Relaxed surfaces of W3Ta4As2 (I4/mmm)

Miller indices refer to the conventional cell with roughly a = 3.3 Å, c = 28.2 Å. A slab's termination, or an adsorbate's site, needn't be the most stable one. Unless it was free, the lattice is the bulk crystal's, which may come from another functional.

A (001) slab (2 As, 4 Ta and 3 W atoms), relaxed in r2SCAN:
9
Lattice="3.2944 0 0 0 3.2944 0 0 0 26.8561" pbc="T T F"
As 0 0 7.468
Ta 1.647 1.647 8.643
Ta 0 0 10.327
W 1.647 1.647 11.879
W 0 0 13.428
W 1.647 1.647 14.977
Ta 0 0 16.529
Ta 1.647 1.647 18.213
As 0 0 19.388

A (112) slab (10 As, 20 Ta and 15 W atoms), relaxed in r2SCAN:
45
Lattice="4.659 0 0 0 14.377 0 0 0 26.0321" pbc="T T F"
As 0 8.545 6.766
Ta 2.329 9.231 7.594
Ta 0 10.835 8
W 2.329 12.212 8.417
As 0 4.798 8.797
W 0 13.663 8.765
W 2.329 0.76 8.962
Ta 0 2.196 9.062
Ta 2.329 3.828 9.266
As 2.329 7.414 9.468
Ta 0 8.504 9.757
Ta 2.329 10.184 10.186
W 0 11.73 10.569
W 2.329 13.266 10.866
W 0 0.436 11.14
Ta 2.329 2.005 11.348
Ta 0 3.752 11.538
As 2.329 4.845 11.655
As 0 6.897 11.896
Ta 2.329 8.003 12.118
Ta 0 9.713 12.43
W 2.329 11.292 12.722
W 0 12.867 13.016
W 2.329 0.065 13.31
Ta 0 1.645 13.602
Ta 2.329 3.354 13.914
As 0 4.461 14.136
As 2.329 6.512 14.377
Ta 0 7.605 14.494
Ta 2.329 9.352 14.684
W 0 10.922 14.892
W 2.329 12.468 15.166
W 0 14.004 15.463
Ta 2.329 1.174 15.846
Ta 0 2.854 16.275
As 2.329 3.943 16.565
Ta 2.329 7.529 16.766
Ta 0 9.161 16.97
W 2.329 10.597 17.07
As 0 6.559 17.235
W 0 12.072 17.267
W 2.329 13.522 17.615
Ta 0 0.522 18.032
Ta 2.329 2.126 18.438
As 0 2.813 19.267

A (114) slab (10 As, 20 Ta and 15 W atoms), relaxed in r2SCAN with the first 19 atoms held:
45
Lattice="4.659 0 0 2.3295 14.9324 0 0 0 27.4832" pbc="T T F"
W 4.659 11.298 11.528
As 2.329 4.892 11.876
W 2.329 12.771 12.012
Ta 4.659 5.984 12.235
Ta 4.659 14.244 12.496
Ta 2.329 7.626 12.774
Ta 4.659 0.954 13.035
W 4.659 9.099 13.258
As 2.329 2.046 13.394
W 2.329 10.572 13.742
As 4.659 4.165 14.09
W 4.659 12.044 14.225
Ta 2.329 5.257 14.448
Ta 2.329 13.517 14.709
Ta 4.659 6.899 14.987
Ta 2.329 0.227 15.248
W 2.329 8.373 15.471
As 4.659 1.319 15.607
W 4.659 9.845 15.955
As 2.33 7.146 6.933
Ta 4.659 7.715 7.849
Ta 2.33 9.24 8.462
W 4.659 10.567 9.018
As 4.659 5.707 9.509
W 2.33 11.977 9.52
Ta 2.33 6.761 9.949
W 4.659 13.418 9.928
Ta 2.329 14.83 10.27
As 4.659 2.502 10.52
Ta 4.659 8.346 10.564
Ta 2.33 1.492 10.842
W 2.329 9.817 11.125
W 2.33 11.327 16.358
Ta 4.659 4.719 16.641
Ta 4.659 12.797 16.919
As 2.329 3.709 16.963
Ta 2.33 6.313 17.213
Ta 2.329 14.382 17.534
W 4.659 7.725 17.555
As 2.329 0.503 17.974
W 2.329 9.166 17.963
W 4.659 10.577 18.465
Ta 2.329 11.903 19.021
Ta 4.659 13.429 19.634
As 2.329 13.998 20.55

A (114) slab (16 As, 32 Ta and 24 W atoms), relaxed in r2SCAN with the first 18 atoms held:
72
Lattice="4.659 0 0 2.3295 14.9324 0 0 0 34.1228" pbc="T T F"
Ta 4.659 6.899 14.987
Ta 2.329 0.227 15.248
W 2.329 8.373 15.471
As 4.659 1.319 15.607
W 4.659 9.845 15.955
As 2.329 3.438 16.303
W 2.329 11.317 16.438
Ta 4.659 4.53 16.661
Ta 4.659 12.79 16.922
Ta 2.329 6.172 17.201
Ta 2.329 14.432 17.461
W 4.659 7.646 17.685
As 2.329 0.592 17.82
W 2.329 9.118 18.168
As 4.659 2.712 18.516
W 4.659 10.59 18.651
Ta 2.329 3.804 18.875
Ta 2.329 12.064 19.135
As 2.33 7.291 6.872
Ta 4.659 7.829 7.819
Ta 2.33 9.3 8.509
W 4.659 10.598 9.117
As 4.659 5.765 9.403
W 2.33 11.961 9.679
Ta 2.33 6.815 9.874
W 4.659 13.38 10.057
As 4.659 2.461 10.414
Ta 2.329 14.788 10.355
Ta 4.659 8.362 10.58
Ta 2.33 1.458 10.779
W 2.329 9.805 11.202
As 2.329 4.911 11.733
W 4.659 11.261 11.718
Ta 4.659 5.997 12.141
W 2.329 12.738 12.181
Ta 4.659 14.254 12.575
Ta 2.329 7.58 12.769
Ta 4.659 1.02 12.98
As 2.329 2.092 13.289
W 4.659 9.062 13.308
W 2.329 10.54 13.835
As 4.659 4.156 14.007
W 4.659 12.041 14.298
Ta 2.329 5.253 14.396
Ta 2.329 13.538 14.762
Ta 4.659 5.425 19.361
Ta 4.659 13.71 19.726
W 2.329 6.922 19.825
As 2.329 14.806 20.116
W 4.659 8.422 20.288
As 2.329 1.939 20.834
W 2.329 9.9 20.815
Ta 4.659 3.01 21.143
Ta 4.659 11.382 21.353
Ta 2.329 4.709 21.548
W 4.659 6.225 21.942
Ta 2.329 12.966 21.981
W 2.329 7.702 22.405
As 4.659 14.052 22.389
W 4.659 9.158 22.921
Ta 2.329 2.573 23.343
Ta 2.329 10.601 23.543
As 4.659 1.569 23.709
Ta 4.659 4.175 23.768
W 2.33 5.582 24.066
Ta 4.659 12.148 24.249
W 4.659 7.002 24.444
As 2.329 13.197 24.72
W 2.329 8.364 25.006
Ta 4.659 9.662 25.614
Ta 2.329 11.134 26.304
As 4.659 11.672 27.251

A (111) slab (18 As, 36 Ta and 27 W atoms), relaxed in r2SCAN:
81
Lattice="4.659 0 0 -2.3295 28.4695 0 0 0 25.165" pbc="T T F"
As 0 23.209 6.595
Ta 2.329 23.939 7.387
Ta 0 25.562 7.702
As 2.329 5.462 7.991
W 2.329 26.961 8.034
As 0 8.427 8.164
W 0 28.434 8.293
W 0 1.445 8.402
Ta 2.329 2.885 8.412
Ta 0 4.537 8.52
As 0 19.415 8.841
Ta 2.329 9.231 8.853
Ta 0 10.907 8.996
W 2.329 12.351 9.231
W 0 13.86 9.383
W 2.329 15.38 9.419
Ta 0 16.845 9.361
Ta 2.329 18.509 9.415
As 2.329 22.239 9.369
Ta 0 23.347 9.596
Ta 2.329 25.046 9.922
W 0 26.612 10.211
W 2.329 28.165 10.414
W 2.329 1.256 10.595
Ta 0 2.841 10.703
Ta 2.329 4.588 10.794
As 0 5.715 10.834
As 2.329 7.709 10.954
Ta 0 8.827 11.066
Ta 2.329 10.569 11.252
W 0 12.164 11.387
W 2.329 13.731 11.477
W 0 15.298 11.581
Ta 2.329 16.893 11.642
Ta 0 18.659 11.663
As 2.329 19.752 11.694
As 0 21.863 11.824
Ta 2.329 22.981 11.982
Ta 0 24.707 12.189
W 2.329 26.305 12.386
W 0 27.898 12.583
W 0 1.021 12.779
Ta 2.329 2.619 12.976
Ta 0 4.345 13.183
As 2.329 5.463 13.341
As 0 7.574 13.471
Ta 2.329 8.667 13.502
Ta 0 10.432 13.523
W 2.329 12.027 13.584
W 0 13.595 13.688
W 2.329 15.162 13.778
Ta 0 16.756 13.913
Ta 2.329 18.499 14.099
As 0 19.617 14.211
As 2.329 21.611 14.331
Ta 0 22.738 14.371
Ta 2.329 24.485 14.462
W 0 26.07 14.57
W 2.329 27.63 14.751
W 2.329 0.714 14.954
Ta 0 2.28 15.243
Ta 2.329 3.979 15.569
Ta 0 8.817 15.75
W 0 11.946 15.746
As 0 5.087 15.796
Ta 2.329 10.481 15.804
W 2.329 13.465 15.782
W 0 14.974 15.934
Ta 2.329 16.419 16.169
As 2.329 7.911 16.324
Ta 0 18.095 16.312
Ta 2.329 22.789 16.645
Ta 0 24.441 16.753
W 2.329 25.881 16.763
W 0 27.362 16.872
As 2.329 18.899 17.001
W 0 0.364 17.131
As 0 21.864 17.174
Ta 2.329 1.764 17.464
Ta 0 3.387 17.778
As 2.329 4.117 18.57

A (110) slab (10 As, 20 Ta and 15 W atoms), relaxed in r2SCAN:
45
Lattice="4.659 0 0 -2.3295 14.187 0 0 0 24.218" pbc="T T F"
As 0 5.427 6.804
As 2.329 8.76 6.804
Ta 0.001 2.922 7.545
Ta 2.33 4.579 7.454
Ta 0 9.608 7.454
Ta 2.329 11.265 7.545
W 2.33 1.489 7.709
W 0 12.698 7.709
W 0 0 7.788
As 2.33 6.033 9.612
As 0 8.154 9.612
Ta 0 4.896 9.7
Ta 2.329 9.291 9.7
Ta 2.33 3.158 9.823
Ta 0 11.029 9.823
W 2.329 0 9.923
W 0 1.568 9.91
W 2.329 12.619 9.91
W 0 0 12.109
W 2.33 1.602 12.109
Ta 0 3.205 12.109
Ta 2.33 4.96 12.109
As 0 6.051 12.109
As 2.329 8.136 12.109
Ta -0.001 9.227 12.109
Ta 2.329 10.982 12.109
W 0 12.585 12.109
W 2.329 0 14.295
W 0 1.568 14.308
W 2.329 12.619 14.308
Ta 2.33 3.158 14.395
Ta 0 11.029 14.395
Ta 0 4.896 14.517
Ta 2.329 9.291 14.517
As 2.33 6.033 14.606
As 0 8.154 14.606
W 0 0 16.43
W 2.33 1.489 16.509
W 0 12.698 16.509
Ta 0.001 2.922 16.673
Ta 2.329 11.265 16.673
Ta 2.33 4.579 16.764
Ta 0 9.608 16.764
As 0 5.427 17.414
As 2.329 8.76 17.414

A (219) slab (16 As, 32 Ta and 24 W atoms), relaxed in r2SCAN with the first 27 atoms held:
72
Lattice="7.3665 0 0 -2.21 15.6597 0 0 0 28.3318" pbc="T T F"
As 5.157 13.363 12.693
Ta 4.42 0.934 12.809
W 6.63 2.651 12.82
W 1.473 4.366 12.831
W 3.683 6.082 12.842
Ta 0.737 9.676 12.789
Ta 5.893 7.799 12.853
Ta 0 14.716 12.873
As 2.947 11.03 12.97
As 2.21 13.986 14.027
Ta 1.473 1.557 14.144
Ta 5.157 10.3 14.124
W 3.683 3.274 14.155
W 5.893 4.99 14.166
W 0.737 6.706 14.177
Ta 2.947 8.423 14.188
Ta 4.42 15.34 14.208
As 0 11.653 14.304
As -0.737 14.61 15.362
Ta 3.683 0.304 15.543
Ta 5.893 2.181 15.479
W 0.737 3.898 15.489
W 2.947 5.614 15.501
W 5.157 7.329 15.512
Ta 0 9.046 15.523
Ta 2.21 10.924 15.458
As 4.42 12.277 15.639
As 0.085 7.572 7.205
Ta 5.093 6.528 7.707
As 4.386 8.822 8.731
Ta 2.149 7.455 8.759
Ta -0.074 5.695 9.002
W 4.886 4.146 9.175
Ta -0.738 8.282 9.992
As 1.466 9.634 10.137
W 2.211 4.764 10.243
W 5.236 1.524 10.347
Ta 4.408 6.5 10.274
W -0.073 3.148 10.383
As 0.899 15.54 10.532
Ta 3.68 9.019 11.367
Ta -0.02 0.303 11.466
W 2.153 2.085 11.489
Ta 1.461 7.172 11.497
W 4.398 3.747 11.633
W -0.755 5.45 11.6
As 5.901 10.315 11.555
Ta 2.942 14.264 11.617
W -0.026 6.213 16.715
Ta -0.726 11.46 16.74
Ta 2.951 2.791 16.842
W 5.154 4.517 16.754
W 2.233 7.9 16.75
Ta 4.403 9.675 16.848
As 3.673 15.301 16.763
Ta 0.749 0.941 16.945
As 1.34 12.529 17.727
W 2.207 5.153 18.048
W 4.494 6.893 18.034
W -0.702 8.558 18.007
Ta -0.004 3.44 18.109
Ta 1.604 10.073 18.071
As 2.96 0.301 18.181
Ta 5.152 1.645 18.31
W 1.295 7.402 19.169
W -0.703 5.785 19.25
Ta 4.449 4.222 19.366
As -0.004 1.031 19.586
Ta 2.222 2.409 19.624
Ta 1.502 4.846 20.511
Ta 6.648 3.227 20.758
As 4.273 2.328 21.19

A (219) slab (24 As, 48 Ta and 36 W atoms), relaxed in r2SCAN with the first 27 atoms held:
108
Lattice="7.3665 0 0 -2.21 15.6597 0 0 0 33.6708" pbc="T T F"
As -0.737 14.61 15.362
Ta 3.683 0.304 15.543
Ta 5.893 2.181 15.479
W 0.737 3.898 15.489
W 2.947 5.614 15.501
W 5.157 7.329 15.512
Ta 0 9.046 15.523
Ta 2.21 10.924 15.458
As 4.42 12.277 15.639
As 3.683 15.234 16.697
Ta 2.947 2.805 16.813
W 5.157 4.522 16.824
W 0 6.238 16.835
W 2.21 7.953 16.847
Ta -0.737 11.548 16.793
Ta 0.737 0.927 16.878
Ta 4.42 9.67 16.858
As 1.473 12.901 16.974
As 2.947 0.198 18.032
Ta 0 3.429 18.148
Ta 3.683 12.171 18.128
Ta 5.157 1.551 18.212
W 2.21 5.146 18.159
W 4.42 6.861 18.17
W -0.737 8.577 18.181
Ta 1.473 10.294 18.192
As -1.473 13.525 18.309
As 0.089 7.53 7.171
Ta 5.099 6.506 7.715
Ta 2.152 7.43 8.73
As 4.377 8.812 8.691
Ta -0.086 5.709 9.024
W 4.874 4.17 9.234
Ta -0.748 8.285 9.959
As 1.468 9.622 10.065
W 2.189 4.837 10.319
Ta 4.394 6.524 10.3
W 5.191 1.656 10.41
As 3.097 0.019 10.522
W -0.079 3.255 10.494
Ta 3.68 9.028 11.326
Ta 0.002 0.467 11.457
Ta 1.452 7.185 11.496
As 5.9 10.345 11.496
Ta 2.94 14.416 11.511
W 2.178 2.175 11.566
W 4.391 3.828 11.737
W -0.773 5.497 11.657
As 5.263 13.535 12.017
Ta 0.732 9.646 12.7
Ta 5.881 7.85 12.847
Ta -0.034 14.753 12.827
Ta 4.423 0.974 12.881
W 6.637 2.696 12.946
W 3.661 6.147 12.92
As 2.926 11.029 12.876
W 1.465 4.434 12.965
As 2.183 13.947 13.897
Ta 5.144 10.296 14.068
Ta 1.47 1.53 14.16
W 3.67 3.293 14.233
W 0.733 6.741 14.198
Ta 2.937 8.467 14.172
As -0.004 11.636 14.247
Ta 4.43 15.266 14.162
W 5.892 5.039 14.253
As 0.007 0.825 19.423
W 1.471 7.443 19.443
W 3.689 9.18 19.441
Ta 4.426 4.019 19.501
W -0.736 5.729 19.472
Ta -1.456 10.946 19.479
Ta 0.729 12.872 19.492
Ta 2.221 2.19 19.586
As 2.971 14.166 19.728
W 5.896 8.055 20.718
W 0.74 9.796 20.75
As 4.432 1.449 20.777
Ta 1.478 4.634 20.827
W 3.693 6.338 20.774
Ta 2.977 11.529 20.777
Ta 5.182 13.449 20.911
Ta 6.633 2.809 20.954
As -0.021 14.628 21.549
W 0.739 6.983 22.049
W 2.935 8.662 21.975
W 5.181 10.344 22.013
As 1.469 2.111 22.153
Ta 5.908 5.264 22.173
Ta 0.004 12.046 22.187
Ta 2.275 13.845 22.18
Ta 3.691 3.428 22.326
As 4.276 14.967 23.215
W 5.162 7.611 23.325
W 0.08 9.307 23.279
W 2.277 10.971 23.271
Ta 2.952 5.915 23.431
Ta 4.589 12.491 23.434
As 5.905 2.786 23.57
Ta 0.735 4.134 23.676
W 4.268 9.85 24.442
W 2.251 8.249 24.536
Ta 0.036 6.699 24.69
As 2.945 3.525 24.963
Ta 5.175 4.902 24.976
Ta 4.462 7.344 25.805
Ta 2.228 5.73 26.098
As -0.147 4.856 26.56
